Relaxed structures: R-3 CaSnO3(0001) on Cmc21 Si2N2O(100)

2 cells of CaSnO3(0001) on 2 of Si2N2O(100), with [1-210] along [010]; the film is strained by +1.7% and −0.3% in the plane and −0.6% along its normal. The learned potential PET-MAD placed the film on the substrate, for up to three pairs of terminations. DFT then relaxed up to 6 Å on each side of the interface, with the rest of the substrate held and the rest of the film rigid, and the same atoms of each slab alone.

The interface (16 Ca, 40 N, 68 O, 40 Si and 16 Sn atoms), relaxed in r2SCAN+rVV10:
180
Lattice="0 5.4893 0 -9.6977 0 0 0 0 57.6" pbc="T T F"
O -9.358 1.614 7.079
O -4.509 1.614 7.079
Si -9.64 1.877 8.548
Si -4.791 1.877 8.548
N -6.482 2.065 9.12
N -1.633 2.065 9.12
N -8.938 3.452 9.144
Si -7.298 3.494 9.106
N -4.09 3.452 9.144
Si -2.449 3.494 9.106
N -6.495 4.841 9.638
N -1.646 4.841 9.638
N -8.952 0.736 9.736
N -4.103 0.736 9.736
Si -7.286 0.851 10.038
Si -2.437 0.851 10.038
Si -9.667 4.72 10.046
Si -4.818 4.72 10.046
O -6.991 1.145 11.611
O -2.143 1.145 11.611
O -9.474 4.321 11.611
O -4.625 4.321 11.611
Si -7.274 0.83 13.18
Si -2.425 0.83 13.18
Si -4.85 4.659 13.18
Si -0.001 4.659 13.18
N -8.948 0.682 13.543
N -4.1 0.682 13.543
N -6.524 4.807 13.543
N -1.675 4.807 13.543
N -6.524 2.062 14.119
N -1.675 2.062 14.119
N -8.948 3.427 14.119
N -4.1 3.427 14.119
Si -4.85 1.915 14.482
Si -0.001 1.915 14.482
Si -7.274 3.575 14.482
Si -2.425 3.575 14.482
O -9.443 1.574 16.05
O -4.594 1.574 16.05
O -7.019 3.915 16.05
O -2.17 3.915 16.05
Si -4.85 1.915 17.617
Si -0.001 1.915 17.617
Si -7.274 3.575 17.617
Si -2.425 3.575 17.617
N -6.524 2.062 17.98
N -1.675 2.062 17.98
N -8.948 3.427 17.98
N -4.1 3.427 17.98
N -8.948 0.682 18.556
N -4.1 0.682 18.556
N -6.524 4.807 18.556
N -1.675 4.807 18.556
Si -7.274 0.83 18.919
Si -2.425 0.83 18.919
Si -4.85 4.659 18.919
Si -0.001 4.659 18.919
O -7.019 1.171 20.487
O -2.17 1.171 20.487
O -9.443 4.319 20.487
O -4.594 4.319 20.487
Si -7.274 0.83 22.055
Si -2.425 0.83 22.055
Si -4.85 4.659 22.055
Si -0.001 4.659 22.055
N -8.948 0.682 22.417
N -4.1 0.682 22.417
N -6.524 4.807 22.417
N -1.675 4.807 22.417
N -6.524 2.062 22.994
N -1.675 2.062 22.994
N -8.948 3.427 22.994
N -4.1 3.427 22.994
Si -4.85 1.915 23.356
Si -0.001 1.915 23.356
Si -7.274 3.575 23.356
Si -2.425 3.575 23.356
O -9.448 1.594 24.931
O -4.539 1.58 24.912
O -7.041 3.95 24.925
O -2.181 3.884 24.924
Si -4.841 1.87 26.487
Si -0.017 1.909 26.502
Si -2.444 3.503 26.483
Si -7.199 3.55 26.497
N -6.517 2.009 26.752
N -1.675 2.023 26.867
N -8.896 3.391 26.886
N -4.102 3.393 26.887
N -1.662 4.775 27.336
N -8.91 0.678 27.395
N -4.064 0.658 27.418
Si -0.024 4.738 27.371
N -6.519 4.801 27.466
Si -4.846 4.673 27.781
Si -2.399 0.812 27.945
Si -7.22 0.887 27.919
O -2.103 0.901 29.448
O -7.03 1.399 29.355
Ca -7.002 2.398 31.423
Ca -2.157 5.329 31.478
O -0.303 0.695 32.309
O -3.973 0.778 32.289
O -2.19 3.214 32.294
O -5.194 3.446 32.273
O -8.758 3.503 32.295
O -7.049 0.43 32.36
Sn -0.539 2.474 33.269
Sn -5.397 5.205 33.298
Sn -3.762 2.47 33.473
Sn -8.607 5.199 33.517
O -2.086 1.8 34.548
O -5.168 1.367 34.59
O -8.9 1.476 34.597
O -0.332 4.103 34.584
O -4.037 4.216 34.574
O -6.928 4.547 34.608
Ca -7.003 2.433 35.472
Ca -2.157 5.191 35.472
Ca -0.516 2.452 36.397
Ca -5.369 5.194 36.408
O -0.622 0.351 37.303
O -3.483 0.647 37.305
O -7.158 0.813 37.309
O -5.471 3.096 37.303
O -8.332 3.391 37.305
O -2.309 3.558 37.309
Sn -3.763 2.442 38.265
Sn -8.612 5.187 38.265
Sn -6.982 2.439 38.659
Sn -2.133 5.184 38.659
O -8.436 1.325 39.614
O -2.412 1.49 39.62
O -5.273 1.785 39.622
O -3.587 4.069 39.614
O -7.261 4.234 39.62
O -0.425 4.53 39.622
Ca -0.53 2.434 40.543
Ca -5.379 5.179 40.543
Ca -3.75 2.447 41.436
Ca -8.598 5.192 41.436
O -3.855 0.351 42.358
O -6.716 0.647 42.36
O -0.693 0.813 42.364
O -8.704 3.096 42.358
O -1.867 3.391 42.36
O -5.542 3.558 42.364
Sn -6.995 2.442 43.32
Sn -2.147 5.187 43.32
Sn -0.516 2.439 43.714
Sn -5.365 5.184 43.714
O -1.971 1.325 44.668
O -5.645 1.49 44.674
O -8.506 1.785 44.676
O -6.819 4.069 44.668
O -0.796 4.234 44.674
O -3.657 4.53 44.676
Ca -3.763 2.434 45.598
Ca -8.611 5.179 45.598
Ca -6.974 2.443 46.483
Ca -2.125 5.188 46.483
O -7.049 0.36 47.429
O -0.26 0.653 47.421
O -3.925 0.773 47.422
O -2.2 3.105 47.429
O -5.109 3.398 47.421
O -8.774 3.517 47.422
Sn -0.517 2.426 48.488
Sn -5.366 5.171 48.488
Sn -3.737 2.424 48.706
Sn -8.586 5.169 48.706
O -8.825 1.436 49.718
O -5.172 1.366 49.715
O -2.086 1.744 49.718
O -0.323 4.11 49.715
O -3.976 4.18 49.718
O -6.935 4.489 49.718
Ca -6.976 2.405 50.354
Ca -2.127 5.15 50.354

The strained slab of R-3 CaSnO3(0001) alone (16 Ca, 48 O and 16 Sn atoms), relaxed in r2SCAN+rVV10:
80
Lattice="0 5.4893 0 -9.6977 0 0 0 0 32" pbc="T T F"
Ca -6.984 2.503 6.686
Ca -2.135 5.248 6.686
O -7.024 0.407 7.261
O -0.275 0.733 7.259
O -3.954 0.803 7.262
O -2.175 3.151 7.261
O -8.803 3.547 7.262
O -5.124 3.478 7.259
Sn -0.526 2.482 8.28
Sn -5.375 5.226 8.28
Sn -3.746 2.479 8.491
Sn -8.595 5.224 8.491
O -2.066 1.794 9.549
O -6.915 4.538 9.549
O -5.191 1.393 9.557
O -8.847 1.507 9.558
O -0.342 4.138 9.557
O -3.998 4.252 9.558
Ca -6.989 2.462 10.514
Ca -2.14 5.206 10.514
Ca -0.501 2.473 11.397
Ca -5.35 5.217 11.397
O -0.606 0.372 12.313
O -3.467 0.668 12.315
O -7.142 0.834 12.319
O -5.455 3.117 12.313
O -8.316 3.412 12.315
O -2.293 3.579 12.319
Sn -3.747 2.463 13.275
Sn -8.596 5.208 13.275
Sn -6.966 2.46 13.668
Sn -2.117 5.205 13.668
O -8.42 1.346 14.623
O -2.396 1.511 14.629
O -5.257 1.806 14.631
O -3.571 4.09 14.623
O -7.245 4.255 14.629
O -0.409 4.551 14.631
Ca -0.514 2.455 15.552
Ca -5.363 5.2 15.552
Ca -3.733 2.468 16.445
Ca -8.582 5.213 16.445
O -3.839 0.372 17.367
O -6.7 0.668 17.369
O -0.677 0.834 17.373
O -8.688 3.117 17.367
O -1.851 3.412 17.369
O -5.526 3.579 17.373
Sn -6.979 2.463 18.329
Sn -2.131 5.208 18.329
Sn -0.5 2.46 18.723
Sn -5.349 5.205 18.723
O -1.955 1.346 19.678
O -5.629 1.511 19.684
O -8.49 1.806 19.686
O -6.803 4.09 19.678
O -0.78 4.255 19.684
O -3.641 4.551 19.686
Ca -3.747 2.455 20.607
Ca -8.595 5.2 20.607
Ca -6.958 2.464 21.493
Ca -2.109 5.209 21.493
O -7.033 0.381 22.438
O -0.244 0.674 22.431
O -3.909 0.794 22.431
O -2.184 3.126 22.438
O -5.093 3.419 22.431
O -8.758 3.538 22.431
Sn -0.501 2.447 23.497
Sn -5.35 5.192 23.497
Sn -3.721 2.445 23.715
Sn -8.57 5.19 23.715
O -5.156 1.387 24.724
O -8.809 1.457 24.727
O -2.07 1.766 24.727
O -0.307 4.131 24.724
O -3.96 4.201 24.727
O -6.919 4.51 24.727
Ca -6.96 2.426 25.364
Ca -2.111 5.171 25.364
